Relaxed surfaces of Zn (P63/mmc)

Miller indices refer to the conventional cell with roughly a = 2.6 Å, c = 9.8 Å. A slab's termination, or an adsorbate's site, needn't be the most stable one. Unless it was free, the lattice is the bulk crystal's, which may come from another functional.

A (0001) slab (Zn8), relaxed in r2SCAN with the first 4 atoms held:
8
Lattice="2.5867 0 0 -1.2934 2.2402 0 0 0 31.6568" pbc="T T F"
Zn 0 0 12.032
Zn 0 1.493 14.563
Zn 0 0 17.094
Zn 1.293 0.747 19.625
Zn 0 0 7.08
Zn 1.293 0.747 9.572
Zn 0 0 22.103
Zn 0 1.493 24.634

A (20-23) slab (Zn80), relaxed in r2SCAN with the first 26 atoms held:
80
Lattice="2.5867 0 0 0 42.668 0 0 0 24.5707" pbc="T T F"
Zn 1.293 8.903 10.691
Zn 0 30.237 10.691
Zn 1.293 0.755 11.134
Zn 0 22.089 11.134
Zn 0 3.393 11.222
Zn 1.293 24.727 11.222
Zn 1.293 6.03 11.311
Zn 0 27.364 11.311
Zn 0 19.217 11.754
Zn 1.293 40.551 11.754
Zn 0 11.07 12.197
Zn 1.293 32.404 12.197
Zn 1.293 13.707 12.285
Zn 0 35.041 12.285
Zn 0 16.344 12.374
Zn 1.293 37.678 12.374
Zn 0 8.197 12.817
Zn 1.293 29.531 12.817
Zn 0 0.05 13.26
Zn 1.293 2.687 13.348
Zn 1.293 21.384 13.26
Zn 0 24.021 13.348
Zn 0 5.324 13.437
Zn 1.293 26.658 13.437
Zn 1.293 18.511 13.88
Zn 0 39.845 13.88
Zn 0 6.687 6.659
Zn 1.293 18.13 7.473
Zn 0 20.352 7.474
Zn 1.293 8.879 7.592
Zn 1.293 13.577 7.741
Zn 0 11.199 7.821
Zn 0 36.242 7.754
Zn 0 15.948 7.918
Zn 1.293 33.991 7.907
Zn 1.293 38.47 7.953
Zn 1.293 4.831 8.172
Zn 0 29.023 8.18
Zn 1.293 22.477 8.266
Zn 1.293 0.281 8.546
Zn 1.293 31.244 8.494
Zn 0 40.709 8.514
Zn 0 2.536 8.607
Zn 0 24.63 8.878
Zn 1.293 26.922 8.959
Zn 0 7.07 9.298
Zn 1.293 20.088 9.766
Zn 0 33.115 10.034
Zn 1.293 11.854 10.075
Zn 0 14.336 10.102
Zn 1.293 35.868 10.143
Zn 1.293 16.976 10.172
Zn 0 38.604 10.342
Zn 1.293 10.14 14.23
Zn 0 12.886 14.427
Zn 0 31.789 14.402
Zn 1.293 15.636 14.535
Zn 1.293 34.426 14.474
Zn 0 36.904 14.499
Zn 0 28.666 14.805
Zn 1.293 41.679 15.274
Zn 0 21.843 15.609
Zn 1.293 24.134 15.694
Zn 1.293 3.563 15.953
Zn 0 5.817 16.025
Zn 1.293 8.054 16.101
Zn 0 17.515 16.078
Zn 0 26.284 16.316
Zn 0 1.264 16.38
Zn 1.293 19.74 16.387
Zn 0 10.294 16.62
Zn 0 14.77 16.667
Zn 1.293 32.815 16.657
Zn 1.293 12.52 16.815
Zn 0 35.185 16.839
Zn 1.293 37.56 16.756
Zn 0 39.879 16.981
Zn 1.293 28.413 17.097
Zn 0 30.634 17.109
Zn 1.293 42.081 17.913

A (20-21) slab (Zn80), relaxed in r2SCAN with the first 26 atoms held:
80
Lattice="2.5867 0 0 0 40.7427 0 0 0 25.073" pbc="T T F"
Zn 1.293 14.847 10.867
Zn 0 35.219 10.867
Zn 0 12.25 11.33
Zn 1.293 32.621 11.33
Zn 1.293 19.879 11.423
Zn 0 40.25 11.423
Zn 1.293 7.136 11.516
Zn 0 27.508 11.516
Zn 0 4.539 11.98
Zn 1.293 24.91 11.98
Zn 1.293 1.941 12.444
Zn 0 22.312 12.444
Zn 0 9.57 12.537
Zn 1.293 29.941 12.537
Zn 1.293 17.199 12.629
Zn 0 37.57 12.629
Zn 0 14.601 13.093
Zn 1.293 34.972 13.093
Zn 1.293 12.003 13.557
Zn 0 19.632 13.65
Zn 0 32.375 13.557
Zn 1.293 40.004 13.65
Zn 0 6.89 13.743
Zn 1.293 27.261 13.743
Zn 1.293 4.292 14.206
Zn 0 24.664 14.206
Zn 1.293 27.005 6.498
Zn 0 24.856 6.944
Zn 1.293 7.741 6.999
Zn 0 5.464 7.229
Zn 0 29.091 7.241
Zn 1.293 3.218 7.622
Zn 0 9.879 7.835
Zn 0 1.051 7.942
Zn 1.293 31.124 8.112
Zn 0 37.645 8.109
Zn 1.293 35.415 8.441
Zn 1.293 16.433 8.529
Zn 1.293 23.27 8.48
Zn 0 14.221 8.565
Zn 1.293 12.007 8.805
Zn 1.293 39.84 8.937
Zn 0 33.18 8.976
Zn 1.293 27.69 9.236
Zn 0 7.468 9.35
Zn 1.293 5.071 9.692
Zn 0 25.326 9.741
Zn 0 21.502 9.814
Zn 0 2.612 10.164
Zn 0 17.847 10.246
Zn 1.293 9.749 10.282
Zn 0 30.033 10.252
Zn 1.293 37.636 10.463
Zn 0 1.875 14.61
Zn 1.293 9.478 14.821
Zn 1.293 21.664 14.827
Zn 0 29.762 14.791
Zn 1.293 36.899 14.909
Zn 1.293 14.185 15.332
Zn 1.293 18.009 15.259
Zn 0 34.44 15.381
Zn 1.293 32.043 15.723
Zn 0 11.821 15.837
Zn 1.293 6.331 16.097
Zn 0 40.414 16.136
Zn 0 27.504 16.268
Zn 0 23.078 16.544
Zn 1.293 25.29 16.508
Zn 0 4.096 16.632
Zn 0 16.241 16.593
Zn 1.293 1.866 16.964
Zn 0 8.387 16.961
Zn 1.293 38.46 17.131
Zn 1.293 29.632 17.238
Zn 0 36.293 17.451
Zn 1.293 10.42 17.832
Zn 1.293 34.047 17.844
Zn 1.293 14.654 18.129
Zn 0 31.77 18.074
Zn 0 12.506 18.575

A (20-21) slab (Zn40), relaxed in r2SCAN with the first 13 atoms held:
40
Lattice="2.5867 0 0 1.2934 20.3713 0 0 0 24.9802" pbc="T T F"
Zn 1.293 14.847 10.867
Zn 2.587 12.25 11.33
Zn 1.293 19.879 11.423
Zn 1.293 7.136 11.516
Zn 2.587 4.539 11.98
Zn 1.293 1.941 12.444
Zn 2.587 9.57 12.537
Zn 1.293 17.199 12.629
Zn 2.587 14.601 13.093
Zn 1.293 12.003 13.557
Zn 2.587 19.632 13.65
Zn 2.587 6.89 13.743
Zn 1.293 4.292 14.206
Zn 1.293 7.712 7.042
Zn 2.587 5.378 7.309
Zn 1.293 3.068 7.699
Zn 2.587 0.839 7.848
Zn 2.587 9.919 7.838
Zn 2.587 19.008 8.063
Zn 1.293 16.688 8.287
Zn 2.587 14.427 8.522
Zn 1.293 12.143 8.78
Zn 2.587 7.459 9.362
Zn 1.293 4.963 9.718
Zn 2.587 2.434 10.146
Zn 1.293 9.829 10.267
Zn 2.587 17.698 10.439
Zn 2.587 1.716 14.591
Zn 1.293 9.135 14.803
Zn 1.293 13.971 15.325
Zn 2.587 11.411 15.669
Zn 1.293 19.955 16.134
Zn 1.293 6.672 16.286
Zn 2.587 4.332 16.577
Zn 2.587 17.797 16.745
Zn 1.293 2.017 16.88
Zn 2.587 8.893 17.218
Zn 1.293 15.655 17.385
Zn 2.587 13.416 17.774
Zn 1.293 11.096 17.982

A (10-11) slab (Zn56), relaxed in r2SCAN with the first 26 atoms held:
56
Lattice="2.5867 0 0 0 20.7376 0 0 0 29.251" pbc="T T F"
Zn 1.293 9.401 11.345
Zn 0 19.77 11.345
Zn 1.293 6.607 12.256
Zn 0 16.976 12.256
Zn 0 3.974 12.438
Zn 1.293 14.343 12.438
Zn 1.293 1.342 12.62
Zn 0 11.711 12.62
Zn 0 8.917 13.532
Zn 1.293 19.286 13.532
Zn 0 6.123 14.443
Zn 1.293 16.492 14.443
Zn 1.293 3.49 14.625
Zn 0 13.859 14.625
Zn 0 0.858 14.808
Zn 1.293 11.227 14.808
Zn 1.293 8.433 15.719
Zn 0 18.802 15.719
Zn 1.293 5.639 16.63
Zn 0 16.008 16.63
Zn 0 3.006 16.813
Zn 1.293 13.375 16.813
Zn 1.293 0.374 16.995
Zn 0 10.743 16.995
Zn 0 7.949 17.906
Zn 1.293 18.318 17.906
Zn 1.293 15.213 7.845
Zn 0 17.412 7.772
Zn 0 5.423 7.858
Zn 1.293 7.704 7.864
Zn 0 0.999 8.028
Zn 1.293 3.167 7.967
Zn 1.293 19.606 8.348
Zn 0 13.135 8.542
Zn 0 9.709 8.935
Zn 0 7.152 10.151
Zn 1.293 11.745 10.235
Zn 1.293 17.714 10.165
Zn 1.293 4.73 10.252
Zn 0 15.238 10.286
Zn 0 2.211 10.433
Zn 0 4.77 18.818
Zn 1.293 2.251 18.999
Zn 0 12.48 18.965
Zn 1.293 15.974 19.016
Zn 1.293 10.005 19.086
Zn 0 20.566 19.099
Zn 0 18.009 20.316
Zn 0 14.583 20.708
Zn 1.293 8.113 20.902
Zn 0 5.982 21.223
Zn 1.293 3.814 21.284
Zn 0 1.558 21.393
Zn 1.293 12.505 21.406
Zn 1.293 20.015 21.387
Zn 0 10.306 21.479

A (10-10) slab (Zn28), relaxed in r2SCAN with the first 12 atoms held:
28
Lattice="2.5867 0 0 0 10.1239 0 0 0 28.8746" pbc="T T F"
Zn 0 7.593 11.45
Zn 1.293 0 12.197
Zn 1.293 5.062 12.197
Zn 0 2.531 12.944
Zn 1.293 7.593 13.691
Zn 0 0 14.437
Zn 0 5.062 14.437
Zn 1.293 2.531 15.184
Zn 0 7.593 15.931
Zn 1.293 0 16.677
Zn 1.293 5.062 16.677
Zn 0 2.531 17.424
Zn 0 7.593 7.016
Zn 1.293 5.167 7.545
Zn 1.293 10.019 7.545
Zn 0 2.531 8.076
Zn 1.293 7.593 9.289
Zn 0 0.096 9.886
Zn 0 4.966 9.886
Zn 1.293 2.531 10.562
Zn 1.293 7.593 18.312
Zn 0 5.158 18.989
Zn 0 10.028 18.989
Zn 1.293 2.531 19.585
Zn 0 7.593 20.798
Zn 1.293 0.105 21.33
Zn 1.293 4.957 21.33
Zn 0 2.531 21.858

A (10-11) slab (Zn28), relaxed in r2SCAN with the first 12 atoms held:
28
Lattice="2.5867 0 0 1.2934 10.3688 0 0 0 28.3396" pbc="T T F"
Zn 2.587 6.123 11.345
Zn 1.293 3.49 11.527
Zn 2.587 0.858 11.709
Zn 1.293 8.433 12.62
Zn 1.293 5.639 13.532
Zn 2.587 3.006 13.714
Zn 1.293 0.374 13.896
Zn 2.587 7.949 14.808
Zn 2.587 5.155 15.719
Zn 1.293 2.522 15.901
Zn 1.293 10.259 16.084
Zn 1.293 7.465 16.995
Zn 1.293 4.826 7.009
Zn 2.587 7.121 6.978
Zn 2.587 2.607 7.526
Zn 1.293 9.25 7.944
Zn 1.293 0.994 9.114
Zn 1.293 6.87 9.3
Zn 2.587 4.415 9.422
Zn 2.587 9.028 10.409
Zn 1.293 4.485 17.921
Zn 2.587 2.073 18.143
Zn 2.587 10.135 18.228
Zn 2.587 7.791 19.355
Zn 2.587 3.796 20.348
Zn 1.293 5.925 20.387
Zn 1.293 9.764 20.542
Zn 1.293 1.603 20.594

A (10-12) slab (Zn28), relaxed in r2SCAN with the first 9 atoms held:
28
Lattice="2.5867 0 0 0 11.071 0 0 0 27.9384" pbc="T T F"
Zn 0 6.339 11.409
Zn 1.293 0.199 12.774
Zn 0 2.816 13.116
Zn 1.293 8.351 13.116
Zn 1.293 5.432 13.457
Zn 0 10.363 14.823
Zn 1.293 1.909 15.164
Zn 0 7.445 15.164
Zn 0 4.526 15.506
Zn 1.293 7.498 6.538
Zn 0 5.555 7.64
Zn 0 9.44 7.617
Zn 0 1.168 7.888
Zn 1.293 3.379 8.076
Zn 1.293 7.285 9.325
Zn 1.293 10.705 9.572
Zn 0 1.628 10.724
Zn 1.293 3.976 10.967
Zn 0 9.032 11.013
Zn 1.293 9.408 16.927
Zn 1.293 6.388 17.107
Zn 0 1.006 17.291
Zn 1.293 3.51 17.56
Zn 0 5.366 19.191
Zn 0 9.625 19.28
Zn 1.293 0.695 19.73
Zn 0 2.879 19.828
Zn 1.293 7.488 19.776

A (10-12) slab (Zn40), relaxed in r2SCAN with the first 12 atoms held:
40
Lattice="2.5867 0 0 0 11.071 0 0 0 34.084" pbc="T T F"
Zn 0 10.363 14.823
Zn 1.293 1.909 15.164
Zn 0 7.445 15.164
Zn 0 4.526 15.506
Zn 1.293 9.457 16.871
Zn 0 1.003 17.213
Zn 1.293 6.538 17.213
Zn 1.293 3.619 17.554
Zn 0 8.55 18.92
Zn 1.293 0.096 19.261
Zn 0 5.631 19.261
Zn 0 2.713 19.603
Zn 1.293 7.305 6.473
Zn 0 5.358 7.59
Zn 0 9.254 7.561
Zn 0 0.938 7.887
Zn 1.293 3.155 7.904
Zn 1.293 7.128 9.238
Zn 1.293 10.468 9.58
Zn 0 1.424 10.7
Zn 1.293 3.73 10.857
Zn 0 8.732 10.985
Zn 0 6 11.225
Zn 1.293 0.347 12.772
Zn 0 2.885 13.111
Zn 1.293 8.452 13.173
Zn 1.293 5.41 13.42
Zn 1.293 7.878 21.082
Zn 0 10.298 21.354
Zn 1.293 5.151 21.468
Zn 1.293 1.692 21.588
Zn 0 3.593 23.048
Zn 0 6.873 23.218
Zn 1.293 9.391 23.539
Zn 0 0.763 23.708
Zn 1.293 2.631 25.194
Zn 1.293 6.89 25.571
Zn 0 4.721 25.85
Zn 1.293 0.156 25.988
Zn 0 9.036 26.014

A (20-23) slab (Zn40), relaxed in r2SCAN with the first 14 atoms held:
40
Lattice="2.5867 0 0 1.2934 21.334 0 0 0 24.4821" pbc="T T F"
Zn 1.293 17.05 10.248
Zn 1.293 8.903 10.691
Zn 1.293 0.755 11.134
Zn 2.587 3.393 11.222
Zn 1.293 6.03 11.311
Zn 2.587 19.217 11.754
Zn 2.587 11.07 12.197
Zn 1.293 13.707 12.285
Zn 2.587 16.344 12.374
Zn 2.587 8.197 12.817
Zn 2.587 0.05 13.26
Zn 1.293 2.687 13.348
Zn 2.587 5.324 13.437
Zn 1.293 18.511 13.88
Zn 2.585 5.73 6.83
Zn 1.292 7.989 7.251
Zn 1.292 14.712 7.652
Zn 2.586 12.527 7.836
Zn 2.586 16.884 7.852
Zn 1.293 19.033 8.376
Zn 2.585 9.908 8.471
Zn 2.587 21.178 8.523
Zn 1.291 4.237 8.619
Zn 2.586 1.975 8.956
Zn 2.586 6.836 9.313
Zn 1.292 11.804 10.03
Zn 2.586 14.439 10.102
Zn 1.293 11.118 14.348
Zn 2.587 13.382 14.58
Zn 1.294 15.692 14.567
Zn 1.294 8.618 15.191
Zn 1.294 0.16 15.625
Zn 1.293 4.534 15.643
Zn 2.587 2.349 15.749
Zn 2.587 6.651 16.105
Zn 2.587 17.417 16.135
Zn 2.588 10.519 16.593
Zn 1.294 19.536 16.571
Zn 2.589 14.961 16.943
Zn 1.295 12.715 17.012

A (11-26) slab (Zn44), relaxed in r2SCAN with the first 18 atoms held:
44
Lattice="4.4804 0 0 0 12.756 0 0 0 25.2315" pbc="T T F"
Zn 2.987 4.453 10.563
Zn 3.734 10.831 10.563
Zn 0 0.87 11.076
Zn 2.24 7.248 11.076
Zn 0.747 3.666 11.589
Zn 1.493 10.044 11.589
Zn 2.24 0.083 12.102
Zn 0 6.461 12.102
Zn 2.987 2.879 12.616
Zn 3.734 9.257 12.616
Zn 2.24 5.674 13.129
Zn 0 12.052 13.129
Zn 0.747 2.092 13.642
Zn 1.493 8.47 13.642
Zn 0 4.888 14.155
Zn 2.24 11.266 14.155
Zn 2.987 1.305 14.669
Zn 3.734 7.683 14.669
Zn 1.764 5.919 7.506
Zn 3.886 4.58 7.824
Zn 3.981 7.163 7.769
Zn 1.727 8.441 7.947
Zn 1.669 3.396 8.144
Zn 3.928 9.707 8.139
Zn 1.607 0.728 8.181
Zn 3.923 2.059 8.241
Zn 3.869 12.29 8.427
Zn 1.653 10.93 8.676
Zn 0.701 5.568 9.824
Zn 0.032 8.23 10.227
Zn 2.249 1.927 10.339
Zn 2.249 3.83 14.893
Zn 0.032 10.284 15.005
Zn 0.701 0.19 15.408
Zn 1.653 7.583 16.555
Zn 3.869 6.223 16.805
Zn 3.923 3.698 16.99
Zn 1.669 2.362 17.087
Zn 1.607 5.03 17.051
Zn 3.928 8.807 17.092
Zn 1.727 10.073 17.284
Zn 3.886 1.178 17.408
Zn 3.981 11.35 17.462
Zn 1.764 12.595 17.726

A (11-26) slab (Zn44), relaxed in r2SCAN with the first 16 atoms held:
44
Lattice="4.4804 0 0 0 12.756 0 0 0 24.7182" pbc="T T F"
Zn 1.493 0.435 10.563
Zn 0.747 6.813 10.563
Zn 2.24 3.231 11.076
Zn 0 9.609 11.076
Zn 2.987 6.026 11.589
Zn 3.734 12.404 11.589
Zn 0 2.444 12.102
Zn 2.24 8.822 12.102
Zn 0.747 5.239 12.616
Zn 1.493 11.617 12.616
Zn 2.24 1.657 13.129
Zn 0 8.035 13.129
Zn 2.987 4.453 13.642
Zn 3.734 10.831 13.642
Zn 0 0.87 14.155
Zn 2.24 7.248 14.155
Zn 0.112 0.387 7.736
Zn 2.246 1.738 7.732
Zn 2.128 6.765 7.736
Zn 4.475 8.116 7.732
Zn 0.019 3.01 7.808
Zn 2.221 9.388 7.808
Zn 4.392 5.611 8.011
Zn 2.328 11.989 8.011
Zn 2.222 4.252 8.334
Zn 0.018 10.63 8.334
Zn 3.716 1.516 9.865
Zn 3.004 7.894 9.865
Zn 0.02 4.23 10.216
Zn 2.221 10.608 10.216
Zn 0.779 3.444 14.569
Zn 1.461 9.822 14.569
Zn 4.479 6.134 14.846
Zn 2.242 12.512 14.846
Zn 2.222 5.981 16.619
Zn 0.019 12.359 16.619
Zn 0.001 2.128 16.835
Zn 2.239 8.506 16.835
Zn 2.234 3.428 16.887
Zn 4.445 4.646 16.934
Zn 0.007 9.806 16.887
Zn 2.276 11.024 16.934
Zn 2.246 0.898 17.167
Zn 4.475 7.276 17.167
